Relaxed structures: P63/mmc MoTe2(0001) on F-43m SiC(111)B

3 cells of MoTe2(0001) on 4 of SiC(111)B, with [01-10] along [10-1]; the film is strained by +0.2% and +0.2% in the plane and −0.2% along its normal. The learned potential PET-MAD placed the film on the substrate, for up to three pairs of terminations. DFT then relaxed up to 6 Å on each side of the interface, with the rest of the substrate held and the rest of the film rigid, and the same atoms of each slab alone.

The strained slab of P63/mmc MoTe2(0001) alone (12 Mo and 24 Te atoms), relaxed in r2SCAN+rVV10:
36
Lattice="6.1523 0 0 -3.0762 5.3281 0 0 0 38.4" pbc="T T F"
Te 1.526 0.88 6.797
Te 4.602 2.656 6.797
Te 1.526 4.432 6.797
Mo 3.576 0.883 8.585
Mo 0.499 2.659 8.585
Mo 3.575 4.435 8.585
Te 1.524 0.883 10.375
Te 4.6 2.659 10.375
Te 1.524 4.435 10.375
Te 3.577 0.878 13.846
Te 0.501 2.654 13.846
Te 3.577 4.43 13.846
Mo 1.524 0.877 15.639
Mo 4.6 2.653 15.639
Mo 1.524 4.429 15.639
Te 3.576 0.877 17.432
Te 0.5 2.653 17.432
Te 3.576 4.429 17.432
Te 1.523 0.88 20.948
Te 4.599 2.656 20.948
Te 1.523 4.432 20.948
Mo 3.575 0.88 22.741
Mo 0.499 2.656 22.741
Mo 3.575 4.432 22.741
Te 1.524 0.878 24.534
Te 4.6 2.654 24.534
Te 1.524 4.43 24.534
Te 3.577 0.871 28.026
Te 0.501 2.647 28.026
Te 3.577 4.423 28.026
Mo 1.525 0.874 29.817
Mo 4.602 2.65 29.817
Mo 1.525 4.426 29.817
Te 3.579 0.872 31.603
Te 0.503 2.648 31.603
Te 3.579 4.424 31.603

The interface (36 C, 12 Mo, 36 Si and 24 Te atoms), relaxed in r2SCAN+rVV10:
108
Lattice="6.1523 0 0 -3.0762 5.3281 0 0 0 64" pbc="T T F"
C 3.077 1.777 7.464
Si 0.002 3.551 8.106
Si 1.597 0.923 8.355
Si 4.556 0.923 8.356
Si 3.076 3.485 8.353
C 0 1.791 8.813
C -1.524 4.432 8.808
C 1.525 4.432 8.811
C 3.077 1.776 9.168
Si 0 1.783 10.787
Si -1.533 4.436 10.784
Si 1.532 4.436 10.786
Si 3.076 1.774 10.944
C 6.152 0 11.392
C -1.523 2.673 11.439
C 1.521 2.672 11.438
C -0.001 5.307 11.438
Si 0 0 13.326
Si 3.076 0 13.326
Si -1.538 2.664 13.326
Si 1.538 2.664 13.326
C 1.538 0.888 13.954
C 4.614 0.888 13.954
C 0 3.552 13.954
C 3.076 3.552 13.954
Si 1.538 0.888 15.838
Si 4.614 0.888 15.838
Si 0 3.552 15.838
Si 3.076 3.552 15.838
C 0 1.776 16.465
C 3.076 1.776 16.465
C -1.538 4.44 16.465
C 1.538 4.44 16.465
Si 0 1.776 18.349
Si 3.076 1.776 18.349
Si -1.538 4.44 18.349
Si 1.538 4.44 18.349
C 0 0 18.977
C 3.076 0 18.977
C -1.538 2.664 18.977
C 1.538 2.664 18.977
Si 0 0 20.861
Si 3.076 0 20.861
Si -1.538 2.664 20.861
Si 1.538 2.664 20.861
C 1.538 0.888 21.489
C 4.614 0.888 21.489
C 0 3.552 21.489
C 3.076 3.552 21.489
Si 1.538 0.888 23.373
Si 4.614 0.888 23.373
Si 0 3.552 23.373
Si 3.076 3.552 23.373
C 0 1.779 23.992
C 3.076 1.776 23.999
C -1.536 4.439 23.992
C 1.536 4.439 23.992
Si 0.001 1.767 25.887
Si 3.077 1.776 25.895
Si -1.546 4.444 25.887
Si 1.546 4.445 25.887
C 0 0 26.486
C -1.523 2.671 26.508
C 1.526 2.673 26.509
C -0.001 5.312 26.509
Si 0 0 28.413
Si 3.073 0.172 28.404
Si 1.69 2.581 28.404
Si 4.469 2.577 28.404
C 1.508 0.875 28.964
C 4.64 0.87 28.964
C 3.08 3.585 28.964
Te 0.032 0.024 31.699
Te 3.104 1.802 31.667
Te 0.031 3.578 31.657
Mo -1 1.812 33.448
Mo 2.092 0.025 33.451
Mo 2.075 3.57 33.452
Te 0.03 0.028 35.236
Te 3.108 1.802 35.247
Te 0.03 3.578 35.255
Te 2.085 0.025 38.733
Te -0.991 1.801 38.733
Te 2.085 3.577 38.733
Mo 0.032 0.024 40.526
Mo 3.108 1.8 40.526
Mo 0.032 3.576 40.526
Te 2.083 0.024 42.319
Te -0.993 1.8 42.319
Te 2.083 3.576 42.319
Te 0.031 0.027 45.836
Te 3.107 1.803 45.836
Te 0.031 3.579 45.836
Mo 2.083 0.027 47.629
Mo -0.993 1.803 47.629
Mo 2.083 3.579 47.629
Te 0.032 0.025 49.422
Te 3.108 1.801 49.422
Te 0.032 3.577 49.422
Te 2.085 0.018 52.913
Te -0.991 1.794 52.913
Te 2.085 3.57 52.913
Mo 0.033 0.021 54.705
Mo 3.109 1.797 54.705
Mo 0.033 3.573 54.705
Te 2.087 0.019 56.49
Te -0.989 1.795 56.49
Te 2.087 3.571 56.49
